Relaxed structures from a DFT study of O at the coincidence interface of Mo(110) with TiN(001)

They can include metastable forms and reference structures, such as a clean host or a free molecule. Learned potentials proposed many of the starting structures, and made any amorphous part.

A periodic cell (Mo70N40OTi40), relaxed in r2SCAN with the first 32 atoms held:
151
Lattice="8.1857 0 0 1.819 10.29 0 0 0 22.2019" pbc="T T T"
N 4.09 0.006 18.455
N 6.087 2.063 18.514
N 3.911 8.24 18.514
N 8.182 0.006 18.633
Ti 6.169 0.065 18.627
Ti 4.034 2.012 18.583
Ti 6.021 4.099 18.626
Ti 3.978 6.204 18.626
Ti 5.964 8.291 18.583
Ti 3.829 10.238 18.627
N 2.019 2.012 18.674
Ti 8.172 2.114 18.725
N 4.009 4.093 18.707
N 8.087 4.115 18.713
Ti 1.993 4.153 18.685
N 1.911 6.188 18.713
N 5.989 6.21 18.707
Ti 8.005 6.15 18.685
Ti 1.826 8.189 18.725
N 7.979 8.291 18.674
Mo 4.085 3.926 20.912
Mo 5.914 6.377 20.912
Mo 2.296 1.406 21.02
Mo 7.702 8.897 21.02
Mo 7.676 1.219 21.227
Mo 5.025 1.287 21.184
Mo 6.89 3.856 21.203
Mo 3.109 6.447 21.203
Mo 4.973 9.016 21.184
Mo 2.322 9.084 21.227
Mo 1.296 3.853 21.275
Mo 8.702 6.45 21.275
Mo 4.09 0.009 1.061
Mo 3.175 2.608 1.11
Mo 5.878 2.584 1.095
Mo 4.998 5.152 1.09
Mo 4.118 7.725 1.095
Mo 6.821 7.697 1.11
Mo 1.368 0.05 1.156
Mo 0.457 2.557 1.169
Mo 2.302 5.148 1.152
Mo 7.695 5.16 1.151
Mo 9.54 7.75 1.169
Mo 8.629 10.257 1.155
Mo 2.284 1.293 3.343
Mo 4.993 1.3 3.347
Mo 5.003 9.008 3.347
Mo 7.713 9.017 3.343
Mo 7.712 1.3 3.363
Mo 1.356 3.867 3.361
Mo 4.097 3.868 3.351
Mo 6.809 3.873 3.353
Mo 3.187 6.436 3.353
Mo 5.899 6.442 3.351
Mo 8.639 6.443 3.361
Mo 2.285 9.009 3.363
Mo 4.089 0.011 5.537
Mo 1.358 0.019 5.569
Mo 6.819 0.003 5.568
Mo 0.457 2.581 5.564
Mo 3.174 2.6 5.576
Mo 5.899 2.583 5.572
Mo 2.277 5.161 5.575
Mo 4.998 5.156 5.596
Mo 7.719 5.152 5.574
Mo 4.098 7.728 5.572
Mo 6.822 7.711 5.576
Mo 9.539 7.731 5.565
Mo 5.029 1.353 7.743
Mo 4.967 8.962 7.743
Mo 2.291 1.305 7.752
Mo 7.718 1.27 7.808
Mo 1.34 3.834 7.799
Mo 4.094 3.898 7.834
Mo 6.895 3.885 7.781
Mo 3.102 6.429 7.783
Mo 5.901 6.414 7.833
Mo 8.653 6.483 7.803
Mo 2.28 9.046 7.807
Mo 7.708 9.009 7.75
Mo 6.324 0.181 9.925
Mo 3.678 10.126 9.926
Mo 3.783 2.11 10.025
Mo 8.38 2.429 9.993
Mo 1.625 7.873 9.991
Mo 6.23 8.188 10.013
Mo 5.743 4.022 10.083
Mo 2.17 4.503 10.098
Mo 7.839 5.784 10.096
Mo 4.256 6.269 10.083
O 4.091 0.002 10.265
Ti 8.184 0.005 11.999
Ti 2 2.081 12.136
Ti 8.001 8.219 12.134
N 2.039 0.004 12.169
Ti 4.09 0.004 12.224
N 6.143 0.005 12.169
N 4.04 2.055 12.223
Ti 6.104 2.058 12.152
N 8.155 2.067 12.179
Ti 3.996 4.128 12.213
Ti 8.099 4.11 12.203
Ti 1.901 6.19 12.201
Ti 6.004 6.171 12.209
N 1.846 8.233 12.178
Ti 3.897 8.241 12.151
N 5.961 8.244 12.219
N 1.961 4.141 12.266
N 6.041 4.099 12.252
N 3.96 6.2 12.252
N 8.04 6.158 12.263
Ti 2.024 0.002 14.311
N 4.091 0.005 14.306
Ti 6.157 0.008 14.312
N 8.183 0.005 14.279
N 1.997 2.063 14.32
Ti 4.039 2.059 14.331
N 6.096 2.06 14.294
Ti 8.149 2.057 14.293
Ti 6.043 4.11 14.345
Ti 3.956 6.191 14.345
Ti 1.851 8.244 14.291
N 3.904 8.24 14.293
Ti 5.961 8.241 14.331
N 8.002 8.236 14.318
Ti 1.958 4.126 14.36
N 3.999 4.123 14.361
N 8.093 4.118 14.354
N 1.907 6.183 14.354
N 6 6.177 14.36
Ti 8.042 6.175 14.36
Ti 4.09 0.006 16.423
N 2.035 0.008 16.461
N 6.145 0.005 16.462
Ti 8.183 0.006 16.49
Ti 1.986 2.057 16.511
N 4.043 2.065 16.467
Ti 6.105 2.055 16.456
N 8.142 2.058 16.484
N 1.95 4.121 16.532
Ti 3.993 4.118 16.53
N 6.049 4.122 16.499
Ti 8.101 4.11 16.51
Ti 1.898 6.191 16.511
N 3.949 6.18 16.499
Ti 6.006 6.185 16.531
N 8.048 6.182 16.531
N 1.857 8.244 16.484
Ti 3.894 8.247 16.455
N 5.955 8.236 16.466
Ti 8.012 8.245 16.511

A periodic cell (Mo70N40OTi40), relaxed in r2SCAN with the first 32 atoms held:
151
Lattice="8.1857 0 0 1.819 10.29 0 0 0 22.2019" pbc="T T T"
N 4.09 0.006 18.455
N 6.087 2.063 18.514
N 3.911 8.24 18.514
N 8.182 0.006 18.633
Ti 6.169 0.065 18.627
Ti 4.034 2.012 18.583
Ti 6.021 4.099 18.626
Ti 3.978 6.204 18.626
Ti 5.964 8.291 18.583
Ti 3.829 10.238 18.627
N 2.019 2.012 18.674
Ti 8.172 2.114 18.725
N 4.009 4.093 18.707
N 8.087 4.115 18.713
Ti 1.993 4.153 18.685
N 1.911 6.188 18.713
N 5.989 6.21 18.707
Ti 8.005 6.15 18.685
Ti 1.826 8.189 18.725
N 7.979 8.291 18.674
Mo 4.085 3.926 20.912
Mo 5.914 6.377 20.912
Mo 2.296 1.406 21.02
Mo 7.702 8.897 21.02
Mo 7.676 1.219 21.227
Mo 5.025 1.287 21.184
Mo 6.89 3.856 21.203
Mo 3.109 6.447 21.203
Mo 4.973 9.016 21.184
Mo 2.322 9.084 21.227
Mo 1.296 3.853 21.275
Mo 8.702 6.45 21.275
Mo 4.09 0.002 1.062
Mo 3.177 2.6 1.109
Mo 5.881 2.577 1.094
Mo 2.303 5.141 1.149
Mo 4.998 5.147 1.092
Mo 7.694 5.154 1.15
Mo 4.119 7.718 1.098
Mo 6.822 7.69 1.108
Mo 1.37 0.041 1.156
Mo 0.46 2.549 1.169
Mo 9.542 7.743 1.172
Mo 8.629 10.25 1.155
Mo 2.29 1.277 3.348
Mo 4.994 1.285 3.347
Mo 4.097 3.856 3.347
Mo 5.005 8.994 3.346
Mo 7.708 9.004 3.345
Mo 7.719 1.284 3.361
Mo 1.359 3.855 3.357
Mo 6.809 3.859 3.352
Mo 3.188 6.427 3.357
Mo 5.9 6.429 3.354
Mo 8.638 6.43 3.362
Mo 2.288 8.997 3.361
Mo 8.644 10.26 5.55
Mo 0.466 2.561 5.556
Mo 3.176 2.584 5.581
Mo 5.901 2.563 5.553
Mo 2.278 5.136 5.57
Mo 4.995 5.14 5.593
Mo 7.718 5.131 5.57
Mo 4.097 7.712 5.572
Mo 6.807 7.701 5.591
Mo 9.531 7.712 5.564
Mo 3.195 10.281 5.576
Mo 5.913 10.286 5.57
Mo 7.744 1.239 7.729
Mo 5.019 1.272 7.72
Mo 6.883 3.862 7.744
Mo 2.305 1.276 7.803
Mo 1.334 3.805 7.802
Mo 4.114 3.872 7.826
Mo 3.099 6.409 7.753
Mo 5.9 6.394 7.841
Mo 8.657 6.451 7.793
Mo 2.263 9.015 7.791
Mo 7.702 8.979 7.78
Mo 4.954 8.937 7.861
Mo 6.422 0.024 9.944
Mo 8.285 2.446 9.939
Mo 3.754 2.026 9.968
Mo 1.624 7.901 10.004
Mo 6.261 8.272 10.041
Mo 3.598 10.146 9.955
Mo 5.762 4.176 10.076
Mo 2.195 4.523 10.082
Mo 7.827 5.803 10.101
Mo 4.203 6.299 10.09
O 6.075 2.103 10.287
Ti 1.995 2.092 12.034
Ti 4.079 0.009 12.089
Ti 8.182 0.013 12.122
Ti 7.999 8.229 12.133
Ti 3.906 8.258 12.146
N 2.025 0.017 12.159
N 6.142 0.016 12.18
N 4.038 2.063 12.178
N 8.139 2.078 12.18
Ti 3.994 4.14 12.224
Ti 8.109 4.118 12.218
Ti 1.897 6.191 12.209
Ti 6.006 6.184 12.223
N 1.851 8.231 12.192
N 5.967 8.257 12.206
Ti 6.088 2.075 12.261
N 1.966 4.139 12.25
N 6.043 4.117 12.275
N 3.957 6.217 12.251
N 8.041 6.169 12.268
Ti 2.034 0.015 14.271
N 4.086 0.013 14.253
Ti 6.141 0.01 14.316
N 8.181 0.011 14.29
N 1.996 2.07 14.306
Ti 4.026 2.059 14.326
N 6.091 2.067 14.335
Ti 8.153 2.067 14.331
Ti 3.957 6.2 14.343
Ti 1.856 8.244 14.305
N 8.001 8.242 14.321
N 3.905 8.252 14.289
Ti 5.956 8.256 14.302
Ti 1.961 4.126 14.355
N 3.997 4.129 14.361
Ti 6.038 4.122 14.375
N 8.094 4.129 14.361
N 1.907 6.184 14.357
N 5.999 6.188 14.365
Ti 8.041 6.183 14.363
N 2.038 0.011 16.446
Ti 4.087 0.009 16.437
Ti 6.1 2.056 16.436
N 6.139 0.005 16.463
Ti 8.183 0.008 16.484
Ti 1.988 2.058 16.51
N 4.037 2.065 16.464
N 8.144 2.061 16.502
N 1.95 4.122 16.528
Ti 3.99 4.121 16.53
N 6.048 4.129 16.512
Ti 8.102 4.114 16.508
Ti 1.899 6.193 16.512
N 3.95 6.184 16.499
Ti 6.006 6.191 16.532
N 8.049 6.186 16.533
N 1.856 8.245 16.489
N 5.955 8.244 16.453
Ti 3.895 8.252 16.458
Ti 8.011 8.25 16.511

A periodic cell (Mo70N40OTi40), relaxed in r2SCAN with the first 32 atoms held:
151
Lattice="8.1857 0 0 1.819 10.29 0 0 0 22.2019" pbc="T T T"
N 4.09 0.006 18.455
N 6.087 2.063 18.514
N 3.911 8.24 18.514
N 8.182 0.006 18.633
Ti 6.169 0.065 18.627
Ti 4.034 2.012 18.583
Ti 6.021 4.099 18.626
Ti 3.978 6.204 18.626
Ti 5.964 8.291 18.583
Ti 3.829 10.238 18.627
N 2.019 2.012 18.674
Ti 8.172 2.114 18.725
N 4.009 4.093 18.707
N 8.087 4.115 18.713
Ti 1.993 4.153 18.685
N 1.911 6.188 18.713
N 5.989 6.21 18.707
Ti 8.005 6.15 18.685
Ti 1.826 8.189 18.725
N 7.979 8.291 18.674
Mo 4.085 3.926 20.912
Mo 5.914 6.377 20.912
Mo 2.296 1.406 21.02
Mo 7.702 8.897 21.02
Mo 7.676 1.219 21.227
Mo 5.025 1.287 21.184
Mo 6.89 3.856 21.203
Mo 3.109 6.447 21.203
Mo 4.973 9.016 21.184
Mo 2.322 9.084 21.227
Mo 1.296 3.853 21.275
Mo 8.702 6.45 21.275
Mo 4.096 0.01 1.068
Mo 3.183 2.608 1.114
Mo 5.886 2.583 1.1
Mo 5.004 5.154 1.095
Mo 4.122 7.727 1.101
Mo 6.826 7.7 1.115
Mo 1.373 0.051 1.163
Mo 0.465 2.554 1.173
Mo 2.309 5.148 1.154
Mo 7.7 5.16 1.155
Mo 9.545 7.752 1.175
Mo 8.633 10.259 1.163
Mo 2.302 1.292 3.356
Mo 5.005 1.3 3.362
Mo 7.722 1.306 3.379
Mo 1.373 3.868 3.365
Mo 4.114 3.868 3.359
Mo 6.821 3.876 3.355
Mo 3.198 6.444 3.36
Mo 5.913 6.448 3.357
Mo 8.647 6.449 3.366
Mo 2.291 9.018 3.377
Mo 5.017 9.011 3.355
Mo 7.72 9.026 3.357
Mo 1.384 0.008 5.578
Mo 4.111 0.019 5.59
Mo 6.818 0.017 5.596
Mo 0.484 2.591 5.559
Mo 3.208 2.588 5.593
Mo 5.914 2.581 5.617
Mo 2.29 5.166 5.573
Mo 5.02 5.163 5.592
Mo 7.739 5.157 5.573
Mo 4.112 7.733 5.573
Mo 6.824 7.726 5.602
Mo 9.544 7.737 5.572
Mo 2.317 1.276 7.766
Mo 7.802 1.279 7.778
Mo 1.379 3.835 7.803
Mo 4.091 3.946 7.796
Mo 6.935 3.917 7.776
Mo 3.12 6.443 7.764
Mo 5.921 6.422 7.835
Mo 8.671 6.488 7.814
Mo 2.282 9.036 7.793
Mo 7.715 9.027 7.789
Mo 5.079 1.417 7.914
Mo 4.973 8.957 7.858
Mo 8.405 10.28 9.932
O 5.5 1.893 10.046
Mo 3.443 2.18 9.991
Mo 8.441 2.464 9.957
Mo 5.746 4.027 10.042
Mo 1.64 7.914 10.012
Mo 6.287 8.241 10.042
Mo 3.61 10.158 9.971
Mo 2.206 4.54 10.101
Mo 7.818 5.795 10.099
Mo 4.262 6.294 10.073
Ti 4.068 0.003 12.102
N 6.134 0.003 12.141
Ti 6.111 2.052 12.062
Ti 3.907 8.238 12.137
Ti 8 8.208 12.136
Ti 10.001 10.286 12.123
Ti 1.954 2.076 12.177
N 3.996 2.055 12.169
N 8.13 2.07 12.159
Ti 3.982 4.134 12.225
N 6.024 4.093 12.242
Ti 8.087 4.109 12.19
Ti 1.893 6.188 12.235
N 3.96 6.202 12.248
Ti 6.002 6.156 12.2
N 1.854 8.218 12.197
N 5.968 8.242 12.203
N 3.84 10.287 12.169
N 1.947 4.146 12.274
N 8.035 6.157 12.27
N 4.081 0.004 14.24
Ti 6.13 0.012 14.294
N 8.173 0.004 14.287
N 1.988 2.061 14.33
Ti 4.028 2.052 14.312
N 6.084 2.056 14.259
Ti 8.129 2.063 14.303
Ti 3.958 6.189 14.343
Ti 1.85 8.235 14.307
N 3.902 8.238 14.29
Ti 5.956 8.247 14.294
N 7.996 8.237 14.316
Ti 3.853 10.284 14.278
Ti 1.951 4.128 14.365
N 3.989 4.12 14.358
Ti 6.031 4.097 14.353
N 8.082 4.118 14.353
N 1.902 6.178 14.365
N 5.996 6.175 14.355
Ti 8.03 6.17 14.363
N 2.034 0.005 16.447
Ti 4.087 0.007 16.43
N 6.137 0.004 16.447
Ti 6.093 2.05 16.448
Ti 8.177 0.006 16.482
Ti 1.986 2.054 16.5
N 4.039 2.06 16.457
N 8.136 2.057 16.485
N 1.945 4.118 16.532
Ti 3.991 4.114 16.526
N 6.045 4.12 16.498
Ti 8.094 4.107 16.511
Ti 1.896 6.189 16.51
N 3.948 6.179 16.497
Ti 6.003 6.184 16.531
N 8.045 6.181 16.531
N 1.854 8.242 16.488
Ti 3.893 8.247 16.461
N 5.953 8.239 16.451
Ti 8.008 8.248 16.509

A periodic cell (Mo70N40OTi40), relaxed in r2SCAN with the first 32 atoms held:
151
Lattice="8.1857 0 0 1.819 10.29 0 0 0 22.2019" pbc="T T T"
N 4.09 0.006 18.455
N 6.087 2.063 18.514
N 3.911 8.24 18.514
N 8.182 0.006 18.633
Ti 6.169 0.065 18.627
Ti 4.034 2.012 18.583
Ti 6.021 4.099 18.626
Ti 3.978 6.204 18.626
Ti 5.964 8.291 18.583
Ti 3.829 10.238 18.627
N 2.019 2.012 18.674
Ti 8.172 2.114 18.725
N 4.009 4.093 18.707
N 8.087 4.115 18.713
Ti 1.993 4.153 18.685
N 1.911 6.188 18.713
N 5.989 6.21 18.707
Ti 8.005 6.15 18.685
Ti 1.826 8.189 18.725
N 7.979 8.291 18.674
Mo 4.085 3.926 20.912
Mo 5.914 6.377 20.912
Mo 2.296 1.406 21.02
Mo 7.702 8.897 21.02
Mo 7.676 1.219 21.227
Mo 5.025 1.287 21.184
Mo 6.89 3.856 21.203
Mo 3.109 6.447 21.203
Mo 4.973 9.016 21.184
Mo 2.322 9.084 21.227
Mo 1.296 3.853 21.275
Mo 8.702 6.45 21.275
Mo 3.179 2.591 1.117
Mo 5.883 2.568 1.1
Mo 4.999 5.138 1.095
Mo 4.12 7.712 1.101
Mo 6.824 7.683 1.111
Mo 5.91 10.285 1.066
Mo 1.368 0.035 1.16
Mo 0.461 2.539 1.174
Mo 2.305 5.132 1.153
Mo 7.697 5.143 1.157
Mo 9.542 7.736 1.174
Mo 8.628 10.242 1.161
Mo 5.009 8.979 3.35
Mo 2.295 1.262 3.357
Mo 4.998 1.27 3.364
Mo 7.715 1.273 3.374
Mo 1.367 3.834 3.369
Mo 4.107 3.835 3.358
Mo 6.813 3.842 3.359
Mo 3.192 6.409 3.36
Mo 5.904 6.412 3.356
Mo 8.64 6.414 3.366
Mo 2.286 8.986 3.368
Mo 7.71 8.992 3.352
Mo 0.469 2.543 5.568
Mo 5.902 2.527 5.608
Mo 3.192 2.553 5.6
Mo 2.288 5.111 5.575
Mo 5.011 5.111 5.606
Mo 7.728 5.106 5.569
Mo 4.103 7.686 5.562
Mo 6.81 7.679 5.593
Mo 9.535 7.685 5.565
Mo 3.19 10.25 5.57
Mo 8.639 10.25 5.582
Mo 5.922 10.267 5.596
Mo 2.28 1.237 7.775
Mo 7.752 1.219 7.787
Mo 5.023 1.252 7.834
Mo 1.369 3.787 7.817
Mo 6.912 3.835 7.803
Mo 4.122 3.853 7.849
Mo 3.118 6.373 7.753
Mo 5.918 6.363 7.832
Mo 8.667 6.423 7.786
Mo 7.712 8.946 7.785
Mo 2.277 8.969 7.78
Mo 4.959 8.903 7.858
Mo 3.422 2.293 9.897
Mo 3.568 10.107 9.929
Mo 8.486 10.231 9.899
Mo 8.345 2.466 9.962
Mo 1.653 7.876 10.032
Mo 6.234 8.181 10.027
Mo 5.807 4.237 10.113
Mo 2.108 4.624 10.121
Mo 7.829 5.83 10.119
Mo 4.193 6.341 10.099
O 5.067 1.141 10.19
Ti 4.107 0.056 11.775
Ti 6.048 2.069 11.865
Ti 0.006 0.031 12.109
N 2.054 0.03 12.139
Ti 1.964 2.093 12.141
Ti 3.917 8.285 12.137
Ti 7.994 8.25 12.128
N 6.162 0.011 12.185
N 3.984 2.108 12.217
N 8.108 2.093 12.167
N 6.02 4.111 12.249
Ti 8.072 4.124 12.2
Ti 3.979 4.152 12.206
N 1.856 8.242 12.205
N 5.965 8.3 12.194
N 1.937 4.171 12.259
Ti 1.892 6.214 12.273
N 3.953 6.232 12.262
Ti 5.994 6.209 12.253
N 8.025 6.184 12.282
N 4.087 0.03 14.233
Ti 2.051 0.021 14.274
Ti 6.127 0.038 14.299
N 8.179 0.025 14.28
N 1.985 2.079 14.312
Ti 4.037 2.059 14.32
N 6.081 2.076 14.26
Ti 8.116 2.077 14.294
Ti 1.951 4.136 14.348
Ti 6.027 4.107 14.338
Ti 3.958 6.214 14.346
Ti 1.848 8.265 14.304
N 3.905 8.262 14.293
Ti 5.958 8.291 14.3
N 7.998 8.26 14.319
N 3.988 4.137 14.353
N 8.079 4.137 14.356
N 1.9 6.198 14.374
N 5.993 6.198 14.363
Ti 8.026 6.192 14.364
N 2.038 0.015 16.446
Ti 4.088 0.018 16.439
N 6.135 0.016 16.452
Ti 8.179 0.018 16.469
Ti 1.984 2.061 16.495
N 4.042 2.068 16.459
Ti 6.097 2.059 16.462
N 8.135 2.067 16.482
N 1.946 4.127 16.528
Ti 3.989 4.122 16.527
N 6.044 4.129 16.495
Ti 8.094 4.115 16.51
Ti 1.895 6.199 16.507
N 3.948 6.188 16.499
Ti 6.003 6.195 16.516
N 8.045 6.192 16.532
N 1.855 8.253 16.488
Ti 3.893 8.26 16.457
N 5.953 8.251 16.452
Ti 8.008 8.26 16.511

A periodic cell (Mo70N40OTi40), relaxed in r2SCAN with the first 32 atoms held:
151
Lattice="8.1857 0 0 1.819 10.29 0 0 0 22.2019" pbc="T T T"
N 4.09 0.006 18.455
N 6.087 2.063 18.514
N 3.911 8.24 18.514
N 8.182 0.006 18.633
Ti 6.169 0.065 18.627
Ti 4.034 2.012 18.583
Ti 6.021 4.099 18.626
Ti 3.978 6.204 18.626
Ti 5.964 8.291 18.583
Ti 3.829 10.238 18.627
N 2.019 2.012 18.674
Ti 8.172 2.114 18.725
N 4.009 4.093 18.707
N 8.087 4.115 18.713
Ti 1.993 4.153 18.685
N 1.911 6.188 18.713
N 5.989 6.21 18.707
Ti 8.005 6.15 18.685
Ti 1.826 8.189 18.725
N 7.979 8.291 18.674
Mo 4.085 3.926 20.912
Mo 5.914 6.377 20.912
Mo 2.296 1.406 21.02
Mo 7.702 8.897 21.02
Mo 7.676 1.219 21.227
Mo 5.025 1.287 21.184
Mo 6.89 3.856 21.203
Mo 3.109 6.447 21.203
Mo 4.973 9.016 21.184
Mo 2.322 9.084 21.227
Mo 1.296 3.853 21.275
Mo 8.702 6.45 21.275
Mo 4.092 0.01 1.066
Mo 3.178 2.606 1.113
Mo 5.881 2.583 1.1
Mo 5.001 5.153 1.096
Mo 7.696 5.161 1.15
Mo 4.119 7.727 1.099
Mo 6.821 7.7 1.113
Mo 1.371 0.048 1.163
Mo 0.458 2.556 1.173
Mo 2.304 5.149 1.151
Mo 9.541 7.752 1.173
Mo 8.629 10.259 1.159
Mo 5.901 6.445 3.349
Mo 2.291 1.294 3.352
Mo 4.997 1.297 3.356
Mo 7.716 1.299 3.366
Mo 1.36 3.867 3.363
Mo 4.099 3.869 3.353
Mo 6.808 3.871 3.356
Mo 3.19 6.44 3.358
Mo 8.635 6.447 3.365
Mo 2.284 9.014 3.368
Mo 5.008 9.011 3.361
Mo 7.713 9.02 3.357
Mo 1.367 0.03 5.576
Mo 4.1 0.01 5.582
Mo 6.809 0.006 5.59
Mo 0.46 2.578 5.568
Mo 3.186 2.595 5.588
Mo 5.902 2.584 5.573
Mo 2.281 5.158 5.562
Mo 5.005 5.164 5.598
Mo 7.717 5.156 5.565
Mo 4.101 7.73 5.561
Mo 6.816 7.725 5.618
Mo 9.537 7.738 5.568
Mo 2.291 9.061 7.75
Mo 2.284 1.319 7.798
Mo 5.016 1.348 7.832
Mo 7.715 1.279 7.811
Mo 1.342 3.832 7.779
Mo 4.081 3.901 7.832
Mo 6.883 3.87 7.763
Mo 3.121 6.432 7.774
Mo 8.664 6.415 7.755
Mo 4.963 9.027 7.805
Mo 5.896 6.422 7.858
Mo 7.701 8.974 7.853
Mo 6.332 0.322 9.945
Mo 1.849 7.883 9.95
Mo 8.396 2.433 10.015
Mo 7.88 5.555 9.978
Mo 3.609 10.148 9.995
Mo 3.768 1.999 10.063
Mo 5.732 3.936 10.066
Mo 2.229 4.413 10.11
Mo 4.215 6.174 10.111
Mo 5.98 8.218 10.055
O 8.039 8.513 10.098
Ti 4.079 0.008 12.098
Ti 8.179 0.025 12.121
Ti 6.096 2.049 12.139
Ti 1.997 2.078 12.144
Ti 3.905 8.233 12.126
N 6.137 0.007 12.163
N 4.031 2.043 12.227
N 8.153 2.083 12.203
Ti 4.004 4.11 12.238
Ti 8.103 4.117 12.198
Ti 6.025 6.15 12.207
Ti 1.895 6.186 12.179
N 8.038 6.171 12.157
N 1.854 8.241 12.181
N 5.956 8.24 12.218
Ti 7.998 8.227 12.182
N 3.839 10.289 12.187
N 1.97 4.136 12.277
N 6.044 4.09 12.251
N 3.968 6.184 12.258
Ti 2.034 -0.001 14.292
N 4.089 0.002 14.257
Ti 6.144 0.01 14.299
N 8.182 0.006 14.288
Ti 4.037 2.046 14.312
N 1.997 2.062 14.327
N 6.094 2.059 14.298
Ti 8.146 2.064 14.315
N 1.905 6.179 14.344
Ti 3.957 6.186 14.34
Ti 8.042 6.176 14.349
Ti 1.859 8.238 14.31
N 3.904 8.236 14.292
Ti 5.95 8.243 14.303
N 8.001 8.235 14.314
Ti 1.961 4.127 14.364
N 4 4.118 14.368
Ti 6.042 4.107 14.35
N 8.094 4.122 14.351
N 6.001 6.175 14.351
Ti 4.091 0.005 16.439
N 2.039 0.006 16.453
N 6.139 0.006 16.455
Ti 8.181 0.004 16.481
Ti 1.988 2.055 16.516
N 4.043 2.061 16.458
Ti 6.102 2.053 16.46
N 8.141 2.059 16.489
N 1.95 4.119 16.531
Ti 3.994 4.117 16.533
N 6.049 4.122 16.498
Ti 8.099 4.112 16.507
Ti 1.897 6.189 16.509
N 3.95 6.179 16.497
Ti 6.007 6.186 16.526
N 8.048 6.181 16.525
N 1.858 8.241 16.489
Ti 3.894 8.246 16.457
N 5.953 8.239 16.453
Ti 8.011 8.247 16.479

A periodic cell (Mo70N40OTi40), relaxed in r2SCAN with the first 32 atoms held:
151
Lattice="8.1857 0 0 1.819 10.29 0 0 0 22.2019" pbc="T T T"
N 4.09 0.006 18.455
N 6.087 2.063 18.514
N 3.911 8.24 18.514
N 8.182 0.006 18.633
Ti 6.169 0.065 18.627
Ti 4.034 2.012 18.583
Ti 6.021 4.099 18.626
Ti 3.978 6.204 18.626
Ti 5.964 8.291 18.583
Ti 3.829 10.238 18.627
N 2.019 2.012 18.674
Ti 8.172 2.114 18.725
N 4.009 4.093 18.707
N 8.087 4.115 18.713
Ti 1.993 4.153 18.685
N 1.911 6.188 18.713
N 5.989 6.21 18.707
Ti 8.005 6.15 18.685
Ti 1.826 8.189 18.725
N 7.979 8.291 18.674
Mo 4.085 3.926 20.912
Mo 5.914 6.377 20.912
Mo 2.296 1.406 21.02
Mo 7.702 8.897 21.02
Mo 7.676 1.219 21.227
Mo 5.025 1.287 21.184
Mo 6.89 3.856 21.203
Mo 3.109 6.447 21.203
Mo 4.973 9.016 21.184
Mo 2.322 9.084 21.227
Mo 1.296 3.853 21.275
Mo 8.702 6.45 21.275
Mo 4.092 -0.001 1.065
Mo 3.179 2.595 1.112
Mo 5.883 2.572 1.099
Mo 5.001 5.141 1.095
Mo 4.119 7.715 1.097
Mo 6.823 7.69 1.11
Mo 1.371 0.038 1.16
Mo 0.46 2.543 1.169
Mo 2.304 5.135 1.15
Mo 7.697 5.151 1.151
Mo 9.543 7.741 1.171
Mo 8.629 10.247 1.158
Mo 2.29 1.273 3.353
Mo 4.996 1.278 3.354
Mo 7.722 1.277 3.37
Mo 1.365 3.847 3.359
Mo 4.103 3.848 3.351
Mo 6.816 3.847 3.357
Mo 3.192 6.422 3.356
Mo 5.905 6.422 3.35
Mo 8.639 6.425 3.36
Mo 2.283 8.996 3.368
Mo 5.01 8.99 3.351
Mo 7.716 8.998 3.351
Mo 0.459 2.541 5.574
Mo 3.19 2.567 5.587
Mo 5.91 2.558 5.569
Mo 2.281 5.123 5.565
Mo 5.005 5.13 5.587
Mo 7.729 5.125 5.569
Mo 4.102 7.695 5.56
Mo 6.818 7.695 5.596
Mo 9.545 7.704 5.568
Mo 3.197 10.27 5.583
Mo 5.915 10.271 5.563
Mo 8.628 10.271 5.591
Mo 7.716 1.243 7.779
Mo 2.305 1.288 7.766
Mo 5.016 1.329 7.832
Mo 1.346 3.807 7.803
Mo 6.888 3.848 7.773
Mo 4.099 3.883 7.827
Mo 3.129 6.393 7.761
Mo 5.915 6.375 7.821
Mo 8.664 6.422 7.782
Mo 4.979 8.929 7.848
Mo 2.277 8.963 7.76
Mo 7.713 8.975 7.808
Mo 1.64 7.718 9.939
Mo 6.138 0.167 9.971
Mo 8.313 2.533 9.967
Mo 3.844 10.177 9.952
Mo 3.735 2.069 10.057
Mo 5.739 4.041 10.088
Mo 2.213 4.533 10.083
Mo 7.773 5.82 10.077
Mo 4.271 6.276 10.082
Mo 6.229 8.23 10.067
O 8.198 0.423 10.151
Ti 4.084 0.019 12.063
Ti 8.171 0.007 12.142
N 1.847 8.248 12.12
Ti 8.008 8.231 12.133
Ti 3.902 8.256 12.123
N 2.03 0.027 12.18
N 6.132 0.024 12.187
Ti 1.984 2.112 12.167
N 4.014 2.071 12.218
Ti 6.078 2.082 12.169
N 8.134 2.092 12.181
Ti 8.099 4.13 12.175
Ti 3.985 4.151 12.21
Ti 1.899 6.208 12.189
Ti 6.005 6.173 12.222
N 5.968 8.258 12.217
N 6.032 4.112 12.26
N 1.956 4.163 12.267
N 3.964 6.217 12.259
N 8.036 6.174 12.268
Ti 2.035 0.013 14.295
N 4.085 0.016 14.257
Ti 6.135 0.019 14.296
N 8.178 0.018 14.295
N 1.992 2.078 14.323
Ti 4.033 2.064 14.31
N 6.088 2.072 14.295
Ti 8.139 2.079 14.316
Ti 6.036 4.121 14.35
N 7.999 8.246 14.314
Ti 1.852 8.251 14.294
N 3.901 8.252 14.282
Ti 5.955 8.259 14.299
Ti 1.954 4.14 14.367
N 3.994 4.134 14.361
N 8.088 4.133 14.356
N 1.904 6.194 14.352
Ti 3.957 6.204 14.35
N 5.998 6.19 14.363
Ti 8.038 6.183 14.364
Ti 4.086 0.01 16.441
N 2.039 0.012 16.453
N 6.136 0.01 16.453
Ti 8.181 0.012 16.464
Ti 1.984 2.061 16.503
N 4.04 2.067 16.458
Ti 6.102 2.059 16.454
N 8.139 2.066 16.493
N 1.948 4.127 16.531
Ti 3.991 4.123 16.537
N 6.046 4.129 16.501
Ti 8.098 4.118 16.515
Ti 1.897 6.197 16.512
N 3.948 6.186 16.498
Ti 6.005 6.194 16.534
N 8.047 6.189 16.53
N 1.856 8.248 16.482
N 5.954 8.246 16.453
Ti 3.893 8.254 16.457
Ti 8.01 8.253 16.507
